Relaxed point defects in Mg30CdZnO32 (P4/mmm)

Each is one defect in a periodic cell, named by the atoms that it adds and removes. Nearby atoms may have rearranged, and its site needn't be the most stable one. Unless it was free, the lattice is the bulk crystal's, which may come from another functional.

O in place of one Mg atom (Cd2Mg59O65Zn2, charge -4), loosely relaxed in r2SCAN:
128
Lattice="-8.4554 -8.4554 0 8.4554 -8.4554 0 0 -8.4554 8.4581" pbc="T T T"
O 4.209 -10.585 0.004
Mg -4.239 -8.449 0.041
O -2.121 -4.235 -0.001
O -0.044 -2.163 0.02
Mg -2.076 -14.844 0.079
Mg 2.124 -14.831 0.054
Mg -4.268 -12.648 0.068
Mg 0.174 -16.92 0.226
Mg -6.359 -10.252 0.573
O -0.584 -16.417 1.866
O 0.017 -8.461 1.996
Mg -4.219 -14.801 2.119
Mg 0.052 -14.679 2.084
O 2.122 -14.621 2.122
O -4.062 -12.838 2.089
Mg -2.092 -12.697 2.119
Mg 2.131 -12.657 2.112
O 4.232 -12.672 2.078
O 0.007 -12.636 2.096
O -5.77 -11.168 2.117
Mg 8.291 -10.678 2.106
O -2.031 -10.568 2.124
Mg 0.012 -10.588 2.092
O 2.111 -10.564 2.12
Mg 4.213 -10.593 2.112
O 6.274 -10.598 2.118
Mg -4.043 -10.532 2.11
O -4.035 -8.453 2.097
Mg 2.123 -8.469 2.097
O 4.166 -8.474 2.102
Mg -2.074 -8.439 2.087
Mg 6.148 -8.436 2.096
Mg -4.307 -6.425 2.112
O 2.096 -6.415 2.127
O -2.092 -6.342 2.116
Mg -0.017 -6.343 2.093
Mg 2.118 -4.42 2.108
Mg -2.156 -4.269 2.115
O -0.029 -4.276 2.098
O -2.241 -14.679 2.152
O -7.246 -9.43 2.156
Mg -6.338 -10.299 3.72
Cd 0.142 -16.904 3.843
Zn -4.293 -12.617 4.129
O -0.084 -19.178 4.244
O -2.238 -16.924 4.233
O -4.241 -14.838 4.249
Mg -2.119 -14.781 4.19
Mg 2.139 -14.83 4.188
O 4.252 -14.791 4.232
Mg 6.32 -14.781 4.242
O 0.007 -14.649 4.246
O -6.369 -12.79 4.244
Mg -8.428 -12.687 4.245
O 2.113 -12.663 4.245
O 6.335 -12.7 4.234
O 0.015 -10.679 4.233
Mg 2.139 -10.598 4.248
O 4.224 -10.562 4.229
O -4.148 -10.527 4.242
O 2.231 -8.466 4.231
Mg -4.233 -8.447 4.178
O -0.011 -6.241 4.231
Mg -4.225 -16.914 4.266
Mg -6.312 -14.805 4.266
O -2.073 -12.659 4.259
Mg 0.015 -12.674 4.261
Zn 4.215 -12.697 4.252
Mg -2.104 -10.588 4.267
Mg 6.318 -10.576 4.254
Cd 0.007 -8.461 4.279
O -2.201 -8.442 4.257
O 2.296 -16.835 4.443
O 0.002 -21.131 6.347
O -2.111 -19.029 6.336
Mg 0.041 -19.01 6.273
O -4.196 -16.91 6.345
Mg -2.092 -16.91 6.308
Mg 2.118 -16.936 6.349
O -6.335 -14.793 6.325
Mg -4.23 -14.793 6.335
O -2.11 -14.79 6.332
Mg 0.016 -14.809 6.31
O 6.347 -14.793 6.347
Mg -6.331 -12.656 6.298
Mg -2.117 -12.68 6.335
Mg -4.268 -10.56 6.293
O -2.098 -10.575 6.346
O 2.118 -10.572 6.275
Mg 0.015 -23.239 6.403
Mg -2.115 -21.143 6.368
Mg -4.257 -19.019 6.405
O 2.114 -19.034 6.394
Mg -6.309 -16.937 6.368
O -0.002 -16.909 6.403
O 4.242 -16.913 6.376
Mg 6.324 -16.91 6.402
O 2.116 -14.782 6.352
Mg 4.222 -14.806 6.363
O -4.22 -12.679 6.368
O 0.004 -12.678 6.372
Mg 2.123 -12.662 6.399
O 4.234 -12.68 6.403
Mg 0.05 -10.572 6.442
O -0.006 -8.456 6.524
O -6.256 -16.842 8.296
O 0.039 -23.142 8.417
O -2.083 -21.121 8.446
Mg 0.019 -21.115 8.424
O 2.13 -21.114 8.444
Mg -2.084 -19.02 8.419
O 0.013 -19.025 8.446
Mg 2.116 -19.039 8.432
Mg 6.322 -19.001 8.436
O -2.084 -16.899 8.43
Mg -0.001 -16.914 8.418
Mg 4.196 -16.919 8.422
O 6.19 -16.943 8.41
Mg -2.113 -14.798 8.441
Mg 2.117 -14.825 8.42
O 2.098 -12.814 8.448
Mg -4.235 -12.687 8.447
O -4.137 -18.995 8.451
O 2.113 -16.922 8.457
O -4.204 -14.782 8.455
O -0.008 -14.805 8.452
O 4.209 -14.825 8.455
Mg 0.036 -12.685 8.45

O in place of one Mg atom (Cd2Mg59O65Zn2, charge +1, atomic moments summing to 0.9 μB), loosely relaxed in r2SCAN:
128
Lattice="-8.4554 -8.4554 0 8.4554 -8.4554 0 0 -8.4554 8.4581" pbc="T T T"
Mg 4.213 -12.684 0.016
O -4.227 -10.572 0.003
Mg 6.337 -10.567 0.02
O -6.332 -8.456 0
Mg -4.235 -8.456 0
O -2.133 -8.457 -0.001
Mg 0 -8.457 0
O 2.123 -8.458 0
Mg 4.22 -8.457 0
O 6.322 -8.456 0
Mg -2.119 -6.346 0.02
O -0.004 -6.337 0.022
Mg 2.115 -6.338 0.003
O 4.229 -6.341 0.004
O -2.13 -4.229 0.032
O 2.12 -4.23 0.025
O -0.004 -2.121 0.023
Mg 2.114 -2.121 0.003
Mg 0 -0.001 0
Mg 0.003 -4.229 0.071
O -0.011 -12.684 1.938
O -0.008 -16.894 2.01
Mg -2.088 -12.685 2.001
O -0.008 -8.475 2.009
O -2.11 -14.778 2.131
O 2.097 -14.794 2.121
Mg 4.218 -14.789 2.116
Mg -0.001 -14.743 2.075
O -4.194 -12.685 2.126
O 4.229 -12.685 2.069
Mg 6.323 -12.685 2.12
O -6.344 -10.57 2.132
Mg -4.229 -10.572 2.104
O -2.11 -10.592 2.131
Mg 0 -10.626 2.075
O 2.098 -10.574 2.121
Mg 4.218 -10.581 2.116
O 6.338 -10.563 2.126
O -4.229 -8.463 2.102
Mg -2.139 -8.456 2.085
Mg 2.134 -8.466 2.092
O 4.227 -8.451 2.103
Mg 6.316 -8.459 2.086
Mg -6.321 -8.447 2.091
O -2.118 -6.351 2.126
Mg -0.008 -6.329 2.099
O 2.111 -6.344 2.131
Mg 4.226 -6.342 2.104
O -0.007 -4.229 2.119
Mg 2.101 -4.229 2.109
Mg -0.008 -2.13 2.099
Mg 2.083 -12.684 2.154
O -0.008 -19.127 4.229
O -2.229 -16.911 4.228
Cd 0.005 -16.926 4.229
O 2.218 -16.91 4.23
Mg 4.216 -16.892 4.229
Mg -2.144 -14.865 4.229
Mg -6.335 -14.792 4.229
O -4.203 -14.765 4.228
O 4.234 -14.831 4.229
Mg 6.306 -14.78 4.229
O -0.045 -14.728 4.227
Mg 2.13 -14.718 4.229
O -6.395 -12.685 4.229
Zn -4.383 -12.685 4.23
O -1.866 -12.685 4.232
O -0.454 -12.685 4.232
O 2.223 -12.685 4.227
Zn 4.238 -12.687 4.229
O 6.348 -12.685 4.229
Mg 8.434 -12.685 4.229
Mg 2.13 -10.652 4.229
Mg -6.336 -10.577 4.229
O -4.203 -10.604 4.229
O -0.045 -10.64 4.227
Mg 6.305 -10.591 4.229
Mg -2.144 -10.504 4.229
O 4.234 -10.54 4.229
O -2.229 -8.459 4.228
O 2.218 -8.46 4.23
Mg 4.216 -8.479 4.229
Cd 0.005 -8.444 4.229
O -0.008 -6.243 4.23
O -0.007 -21.14 6.34
O -2.117 -19.019 6.332
O 2.11 -19.026 6.328
O -6.345 -14.798 6.328
O -2.111 -14.778 6.327
O 2.099 -14.795 6.336
Mg 4.219 -14.789 6.342
O 6.338 -14.806 6.333
O -4.196 -12.684 6.333
Mg 2.086 -12.684 6.303
Mg 6.323 -12.685 6.337
O -2.11 -10.591 6.327
O 2.099 -10.573 6.337
Mg 4.219 -10.581 6.341
Mg -0.008 -23.239 6.359
Mg 2.101 -21.14 6.35
Mg -0.008 -19.041 6.359
Mg 4.226 -19.027 6.353
Mg -6.321 -16.921 6.365
O -4.228 -16.906 6.356
Mg -2.139 -16.915 6.372
O -0.005 -16.897 6.449
Mg 2.135 -16.903 6.366
O 4.228 -16.919 6.356
Mg 6.316 -16.91 6.372
Mg -4.229 -14.797 6.353
Mg 0 -14.747 6.381
O 4.232 -12.685 6.39
Mg 0 -10.622 6.382
O -0.005 -8.472 6.449
Mg -2.092 -12.684 6.456
O -0.01 -12.685 6.514
O -0.003 -23.247 8.435
O -2.128 -21.139 8.425
Mg 0.003 -21.14 8.389
O 2.118 -21.14 8.434
Mg -2.119 -19.023 8.438
O -0.004 -19.033 8.435
Mg 6.337 -14.801 8.438
Mg 4.214 -12.684 8.442
Mg 2.114 -19.032 8.456
O 4.227 -19.028 8.454
Mg -6.341 -14.793 8.455
O -4.228 -14.796 8.454

O in place of one Mg atom (Cd2Mg59O65Zn2, charge -1, atomic moments summing to 0.9 μB), loosely relaxed in r2SCAN:
128
Lattice="-8.4554 -8.4554 0 8.4554 -8.4554 0 0 -8.4554 8.4581" pbc="T T T"
Mg 0.038 -16.896 0.038
Mg -4.222 -12.676 0.004
Mg 0.007 -12.689 -0.001
Mg 4.214 -12.696 0.011
O 4.217 -10.573 0.005
O 2.126 -8.45 0.007
O -4.229 -6.345 0.004
Mg -2.122 -6.342 0.001
O 0.008 -6.317 0.002
O 4.214 -6.33 0.003
Mg 6.339 -6.341 0.002
O -2.117 -4.222 0.002
Mg -0.001 -4.216 0.001
O 2.117 -4.212 0.007
O 0.005 -2.126 0.018
Mg 2.111 -14.856 0.08
Mg -4.266 -8.456 0.059
O -0.304 -16.826 1.966
O 0.013 -8.447 1.991
Mg -4.222 -14.779 2.114
O -2.163 -14.756 2.116
Mg 0.034 -14.814 2.088
O 2.101 -14.67 2.128
O -4.217 -12.683 2.082
Mg -2.098 -12.695 2.11
O -0.011 -12.671 2.094
Mg 2.111 -12.682 2.115
O 4.228 -12.672 2.083
Mg 6.312 -12.695 2.112
O -6.019 -10.808 2.129
O -2.056 -10.579 2.119
Mg 0.007 -10.595 2.092
O 2.109 -10.563 2.119
Mg 4.212 -10.577 2.115
O 6.283 -10.58 2.115
Mg -4.061 -10.5 2.11
Mg 8.285 -10.501 2.085
O -6.775 -9.637 2.137
O -4.053 -8.466 2.098
Mg 2.128 -8.454 2.095
Mg -2.082 -8.43 2.087
O 4.2 -8.446 2.096
Mg 6.237 -8.415 2.092
Mg -4.303 -6.419 2.113
O 2.109 -6.35 2.119
O -2.084 -6.324 2.117
Mg -0.009 -6.311 2.092
Mg 2.11 -4.336 2.114
O 0.017 -4.188 2.092
Cd 0.084 -16.899 4.117
Mg 0.003 -21.123 4.222
O 0.012 -19.135 4.209
Mg -4.224 -16.905 4.239
O -2.23 -16.908 4.242
Mg -6.315 -14.769 4.245
O -4.231 -14.801 4.23
Mg -2.124 -14.781 4.223
Mg 2.133 -14.828 4.172
O 4.228 -14.809 4.228
Mg 6.314 -14.773 4.222
O -0.01 -14.67 4.243
O -6.344 -12.668 4.227
Zn -4.208 -12.67 4.222
O -2.095 -12.674 4.238
Mg 0.009 -12.685 4.223
O 2.102 -12.671 4.242
Zn 4.211 -12.698 4.21
O 6.353 -12.675 4.226
O 0.006 -10.682 4.235
O -4.203 -10.557 4.243
Mg -2.112 -10.581 4.248
Mg 2.135 -10.595 4.23
O 4.221 -10.552 4.229
Mg 6.308 -10.572 4.234
Mg -4.246 -8.453 4.158
Cd 0.001 -8.445 4.235
O 2.232 -8.449 4.226
O 0.011 -6.211 4.221
Mg 2.166 -19.007 4.324
O -2.218 -8.451 4.254
O 2.257 -16.933 4.425
Mg -4.218 -19.018 6.339
O -2.106 -19.024 6.33
Mg -6.317 -16.903 6.33
O -4.219 -16.909 6.35
Mg -2.121 -16.9 6.35
O -6.343 -14.793 6.328
O -2.113 -14.787 6.341
Mg 0.005 -14.782 6.348
Mg 4.221 -14.8 6.338
O 6.342 -14.785 6.334
Mg 2.118 -12.692 6.332
Mg 6.339 -12.682 6.341
O -2.108 -10.571 6.347
O 2.113 -10.579 6.317
Mg 0.004 -23.228 6.373
Mg 2.119 -21.153 6.369
O 0.001 -21.129 6.351
Mg 0.003 -19.028 6.352
O 2.119 -19.045 6.368
Mg 4.236 -19.014 6.358
O -0.001 -16.908 6.439
Mg 2.135 -16.902 6.398
O 4.236 -16.908 6.384
Mg 6.311 -16.898 6.369
Mg -4.231 -14.8 6.359
O 2.113 -14.782 6.355
O -4.222 -12.68 6.382
Mg -2.114 -12.685 6.35
O 0 -12.673 6.368
O 4.23 -12.678 6.378
Mg -0.002 -10.58 6.369
O -0.017 -8.454 6.466
O -6.332 -16.932 8.324
O -0.004 -23.228 8.448
O -2.114 -21.129 8.45
O -4.213 -19.025 8.45
Mg -2.095 -19.015 8.436
Mg 6.312 -19.01 8.447
O -2.098 -16.907 8.441
Mg 0.001 -16.907 8.441
Mg 4.22 -16.905 8.448
O 6.273 -16.907 8.431
Mg 2.116 -14.79 8.441
Mg 2.133 -10.528 8.378
O 2.114 -21.128 8.454
O 0.007 -19.036 8.452
Mg 2.114 -19.035 8.457

O in place of one Mg atom (Cd2Mg59O65Zn2, charge -3, atomic moments summing to 0.9 μB), relaxed in r2SCAN:
128
Lattice="-8.4554 -8.4554 0 8.4554 -8.4554 0 0 -8.4554 8.4581" pbc="T T T"
Mg -2.101 -14.813 0.026
Mg -4.249 -12.659 0.036
O 4.215 -10.576 0.002
O 2.12 -8.462 0.002
O -0.026 -2.143 0.014
Mg 2.119 -14.844 0.061
Mg -8.332 -8.447 0.115
Mg -4.265 -8.445 0.052
Mg -6.342 -10.372 0.339
O -0.432 -16.616 1.93
O 0.012 -8.46 1.993
Mg -4.211 -14.798 2.113
O -2.185 -14.728 2.124
Mg 0.035 -14.745 2.084
O 2.11 -14.638 2.124
O -4.12 -12.793 2.085
Mg -2.102 -12.695 2.112
O -0.003 -12.654 2.095
Mg 2.123 -12.667 2.111
O 4.233 -12.67 2.079
Mg 6.311 -12.709 2.112
O -5.922 -11.049 2.137
O -2.061 -10.572 2.121
Mg 0.002 -10.594 2.09
O 2.11 -10.565 2.119
Mg 4.22 -10.587 2.112
O 6.293 -10.589 2.118
Mg 8.331 -10.625 2.099
Mg -4.113 -10.517 2.116
O -7.112 -9.417 2.148
O -4.05 -8.452 2.1
Mg 2.127 -8.465 2.095
O 4.188 -8.464 2.101
Mg -2.088 -8.439 2.086
Mg 6.198 -8.423 2.091
Mg -4.308 -6.421 2.11
O 2.105 -6.393 2.123
O -2.09 -6.333 2.117
Mg -0.013 -6.332 2.092
Mg 2.133 -4.384 2.113
O -0.016 -4.253 2.099
Cd 0.142 -16.914 3.995
Mg -6.314 -10.424 3.966
O -0.05 -19.164 4.239
O -2.226 -16.915 4.235
O -4.23 -14.829 4.237
Mg -2.115 -14.787 4.208
Mg 2.139 -14.83 4.186
O 4.244 -14.795 4.229
Mg 6.316 -14.778 4.233
O -0.002 -14.66 4.244
O -6.358 -12.75 4.249
Mg -8.436 -12.683 4.237
O -2.087 -12.672 4.246
Mg 0.011 -12.68 4.245
O 2.106 -12.666 4.245
Zn 4.212 -12.697 4.236
O 6.343 -12.688 4.23
Zn -4.26 -12.65 4.176
O 0.01 -10.682 4.231
Mg 2.138 -10.599 4.244
O 4.226 -10.559 4.228
Mg 6.323 -10.572 4.244
O -4.171 -10.543 4.247
O 2.233 -8.462 4.227
Mg -4.244 -8.449 4.17
O -0.005 -6.231 4.227
Mg -4.218 -16.914 4.254
Mg -6.312 -14.791 4.254
Mg -2.115 -10.586 4.253
Cd 0.002 -8.457 4.256
O -2.211 -8.446 4.253
O 2.289 -16.853 4.465
O -2.111 -19.027 6.337
Mg 0.026 -19.021 6.306
Mg 4.207 -19.014 6.314
Mg -6.307 -16.921 6.346
O -4.197 -16.908 6.34
Mg -2.104 -16.907 6.326
O -6.339 -14.786 6.317
Mg -4.231 -14.797 6.343
O -2.111 -14.787 6.337
Mg 0.013 -14.797 6.326
Mg 4.219 -14.804 6.347
O 6.344 -14.786 6.341
Mg -6.332 -12.668 6.319
Mg -2.115 -12.68 6.339
O -2.102 -10.572 6.346
O 2.115 -10.569 6.304
Mg 0.012 -23.236 6.387
Mg -2.116 -21.135 6.351
O -0.001 -21.133 6.352
Mg -4.248 -19.016 6.384
O 2.116 -19.034 6.36
O -0.002 -16.909 6.42
Mg 2.133 -16.917 6.38
O 4.251 -16.91 6.391
Mg 6.322 -16.906 6.386
O 2.115 -14.771 6.363
O -4.217 -12.682 6.373
O 0 -12.677 6.37
Mg 2.121 -12.663 6.38
O 4.235 -12.678 6.391
Mg 0.033 -10.576 6.412
O -0.016 -8.453 6.489
O -6.285 -16.856 8.277
O 0.011 -23.184 8.431
O -2.101 -21.126 8.443
Mg 0.012 -21.131 8.44
O 2.121 -21.117 8.442
Mg -2.102 -19.018 8.434
O 0.009 -19.031 8.445
Mg 2.116 -19.038 8.437
Mg 6.33 -19.003 8.445
O -2.094 -16.904 8.433
Mg -0.004 -16.912 8.429
Mg 4.214 -16.911 8.439
O 6.24 -16.918 8.425
Mg 2.118 -14.803 8.432
O -4.178 -19.006 8.453
O -4.213 -14.783 8.455
Mg -2.118 -14.799 8.451
O -0.001 -14.793 8.455
O 4.216 -14.806 8.454
O 2.107 -12.754 8.451
Mg -4.236 -12.688 8.455
O -2.117 -12.685 8.456
Mg 0.025 -12.678 8.456

O in place of one Cd atom (CdMg60O65Zn2, charge -2), loosely relaxed in r2SCAN:
128
Lattice="-8.4554 -8.4554 0 8.4554 -8.4554 0 0 -8.4554 8.4581" pbc="T T T"
Mg -2.098 -14.81 0.023
Mg -6.342 -10.565 0.014
O 4.232 -10.574 0
Mg 6.358 -10.565 0.022
Mg -8.444 -8.46 0.001
O 2.148 -8.459 0.009
Mg 4.239 -8.458 0.009
O 6.33 -8.46 0.006
Mg -6.342 -6.351 0.007
O 0.01 -6.323 0.002
O 4.235 -6.342 0.002
O -2.112 -4.229 0.001
Mg 0.011 -4.229 0.001
O 0.041 -16.902 1.93
O 0.002 -8.462 1.986
Mg -4.2 -14.803 2.127
O -2.099 -14.764 2.107
O 2.125 -14.791 2.111
Mg -6.342 -12.675 2.114
O -4.218 -12.678 2.069
Mg -2.1 -12.672 2.091
O 0.01 -12.672 2.089
Mg 2.114 -12.698 2.109
O 4.231 -12.692 2.078
O -6.324 -10.578 2.107
Mg -4.235 -10.563 2.109
O -2.106 -10.563 2.111
Mg 0.007 -10.595 2.079
O 2.123 -10.569 2.122
Mg 4.254 -10.57 2.109
O 6.335 -10.618 2.098
O -4.222 -8.458 2.084
Mg -2.141 -8.46 2.072
Mg 2.139 -8.458 2.077
O 4.233 -8.464 2.107
Mg -4.239 -6.356 2.112
O -2.11 -6.358 2.111
O 2.118 -6.352 2.115
Mg 0.007 -6.329 2.077
O 0.007 -4.258 2.084
Mg -2.098 -4.248 2.092
Mg 0.006 -18.953 2.203
Mg -1.996 -16.919 2.216
Mg 2.057 -16.914 2.169
Mg 0.011 -14.862 2.174
O 0.076 -19.266 4.219
Mg 2.066 -18.972 4.224
O -1.319 -17.43 4.186
O 2.244 -16.918 4.225
Mg 4.205 -16.916 4.225
Mg 2.04 -14.878 4.225
Mg -6.321 -14.77 4.226
O -4.266 -14.76 4.229
O 4.228 -14.818 4.226
Mg 6.314 -14.798 4.226
Mg -2.042 -14.636 4.229
O 0.002 -14.634 4.227
O -6.335 -12.705 4.224
Zn -4.252 -12.662 4.227
Mg 0.03 -12.679 4.226
O 2.123 -12.676 4.225
Zn 4.214 -12.72 4.225
O 6.351 -12.747 4.227
O -2.1 -12.633 4.227
O 0.01 -10.689 4.224
Mg 6.4 -10.744 4.223
O -4.223 -10.561 4.226
Mg -2.14 -10.585 4.226
Mg 2.143 -10.603 4.226
O 4.265 -10.548 4.226
O -2.242 -8.463 4.223
Cd -0.017 -8.466 4.224
O 2.201 -8.464 4.226
Mg 4.135 -8.464 4.226
O 0.005 -6.246 4.225
Mg 0.034 -4.268 4.223
O -2.482 -16.49 4.273
Mg 0.003 -18.947 6.236
Mg 2.11 -21.128 6.336
O -2.118 -19.057 6.342
Mg -4.203 -19.022 6.343
O 2.126 -19.03 6.343
Mg 4.218 -19.017 6.343
Mg -2.012 -16.906 6.253
Mg 2.055 -16.914 6.279
Mg 0.006 -14.857 6.28
O -6.342 -14.805 6.336
Mg -4.204 -14.801 6.33
O 2.124 -14.794 6.339
Mg 4.217 -14.813 6.34
O 6.345 -14.813 6.341
Mg 2.116 -12.699 6.341
O -2.106 -10.562 6.341
O 2.124 -10.572 6.33
Mg 0.006 -23.237 6.373
Mg -2.097 -21.157 6.359
O 0.004 -21.164 6.364
Mg -6.317 -16.913 6.376
O -4.237 -16.918 6.356
O 4.235 -16.914 6.367
Mg 6.316 -16.915 6.377
O -2.103 -14.746 6.361
O -4.222 -12.674 6.384
Mg -2.101 -12.669 6.365
O 0.012 -12.671 6.363
O 4.235 -12.692 6.374
Mg 0.009 -10.595 6.37
O 0.028 -16.898 6.508
O 0.005 -8.461 6.461
O 0.008 -23.232 8.449
Mg 0.01 -21.139 8.449
Mg -2.098 -19.019 8.429
Mg 2.111 -19.02 8.437
O -6.308 -16.914 8.443
Mg -4.222 -16.912 8.444
O -2.129 -16.913 8.442
Mg 0.01 -16.914 8.444
Mg -2.1 -14.805 8.433
Mg 2.115 -14.807 8.444
O 0.009 -10.594 8.45
O -2.112 -21.14 8.453
O 2.124 -21.139 8.455
O -4.221 -19.032 8.452
O 0.007 -19.047 8.456
O -4.224 -14.794 8.453
Mg -4.225 -12.685 8.455
O 2.127 -12.686 8.453
Mg 4.232 -12.687 8.456

O in place of one Cd atom (CdMg60O65Zn2, charge -4), loosely relaxed in r2SCAN:
128
Lattice="-8.4554 -8.4554 0 8.4554 -8.4554 0 0 -8.4554 8.4581" pbc="T T T"
O 0.006 -14.781 0.005
Mg -4.218 -12.692 0.008
Mg -6.347 -10.563 0.031
O 0 -10.583 0.046
O 4.228 -10.569 0.007
O -6.315 -8.458 0
O -2.133 -8.453 0.027
Mg 4.254 -8.453 0.05
Mg 8.428 -8.466 0.033
Mg 2.113 -6.354 0.004
O 4.235 -6.344 0.012
O -2.118 -4.217 0.008
Mg 0.004 -4.223 0.023
O 0.004 -2.132 0.009
Mg -2.102 -14.839 0.062
Mg 6.362 -10.524 0.076
O 0.076 -16.873 1.959
O -4.204 -12.66 2.05
O -0.011 -8.459 1.99
O 2.133 -14.78 2.111
O -2.068 -14.703 2.101
Mg -6.352 -12.677 2.147
Mg -2.1 -12.658 2.073
O 0.018 -12.664 2.088
Mg 2.11 -12.686 2.096
O 4.223 -12.693 2.076
O -6.261 -10.567 2.076
Mg -4.208 -10.564 2.071
O -2.104 -10.557 2.12
Mg 0.001 -10.596 2.073
O 2.101 -10.579 2.123
O 6.317 -10.627 2.13
Mg 4.234 -10.538 2.095
O -4.218 -8.45 2.085
Mg -2.145 -8.46 2.064
Mg 2.101 -8.458 2.057
O 4.109 -8.482 2.09
Mg -4.238 -6.353 2.097
O -2.124 -6.36 2.114
O 2.083 -6.363 2.101
Mg -0.004 -6.344 2.054
O -0.011 -4.313 2.061
Mg -2.09 -4.247 2.088
Mg 2.079 -16.917 2.165
Mg -4.165 -14.855 2.2
Mg 0.013 -14.822 2.153
Mg 0.014 -18.917 2.355
Mg -1.765 -16.947 2.723
O 0.424 -19.517 4.123
O 2.271 -16.913 4.227
Mg 4.217 -16.905 4.226
O -2.713 -16.278 4.207
Mg 2.034 -14.882 4.228
Mg -6.35 -14.777 4.228
O 4.228 -14.817 4.225
Mg 6.307 -14.802 4.227
O -4.406 -14.617 4.233
Mg -2.051 -14.585 4.226
O 0.011 -14.621 4.227
O -6.28 -12.777 4.232
O 6.344 -12.758 4.224
Zn -4.253 -12.657 4.225
Mg 0.027 -12.674 4.227
O 2.111 -12.68 4.228
Zn 4.195 -12.734 4.228
O -2.082 -12.604 4.233
Mg 6.254 -10.761 4.229
O 0.005 -10.692 4.232
O -4.192 -10.551 4.223
Mg -2.139 -10.586 4.229
Mg 2.121 -10.609 4.227
O 4.2 -10.577 4.227
Mg -6.242 -10.549 4.203
O -2.247 -8.462 4.225
Cd -0.035 -8.487 4.23
O 2.161 -8.476 4.238
Mg 4.078 -8.477 4.213
O -0.018 -6.293 4.22
Mg 0.035 -4.364 4.234
O -1.035 -17.791 4.347
Mg -0.047 -18.706 5.804
Mg -1.922 -16.883 5.86
Mg 2.079 -21.107 6.301
O -2.168 -19.117 6.35
O 2.152 -19.002 6.33
Mg 2.079 -16.9 6.299
Mg -4.198 -14.82 6.266
Mg 0.008 -14.827 6.298
O 2.137 -14.776 6.343
O 6.336 -14.821 6.336
O -2.107 -10.557 6.343
O 2.103 -10.579 6.34
Mg -0.002 -23.262 6.399
Mg -2.077 -21.157 6.37
O -0.007 -21.24 6.356
Mg -4.211 -19.01 6.36
Mg 4.222 -19.012 6.371
Mg -6.336 -16.912 6.396
O -4.3 -16.931 6.359
O 4.235 -16.906 6.366
Mg 6.308 -16.915 6.383
O -6.368 -14.822 6.357
Mg 4.223 -14.809 6.359
O -2.092 -14.705 6.355
Mg -2.112 -12.654 6.381
O 0.014 -12.66 6.373
Mg 2.115 -12.694 6.354
O 4.221 -12.703 6.376
O -4.216 -12.648 6.407
Mg -0.001 -10.593 6.394
O 0.068 -16.82 6.522
O -0.001 -8.471 6.472
Mg 0.002 -21.109 8.411
O 2.117 -21.133 8.446
O -4.217 -19.028 8.443
Mg -2.069 -18.991 8.37
Mg 2.069 -19.009 8.399
Mg -4.201 -16.909 8.411
Mg -0.028 -16.935 8.429
O 6.329 -16.914 8.406
O -4.227 -14.792 8.444
Mg -2.107 -14.829 8.4
Mg -4.23 -12.681 8.447
O -2.109 -21.141 8.45
O 2.134 -16.912 8.452
Mg -6.344 -14.805 8.451
O -0.002 -14.772 8.454
O 2.124 -12.686 8.456
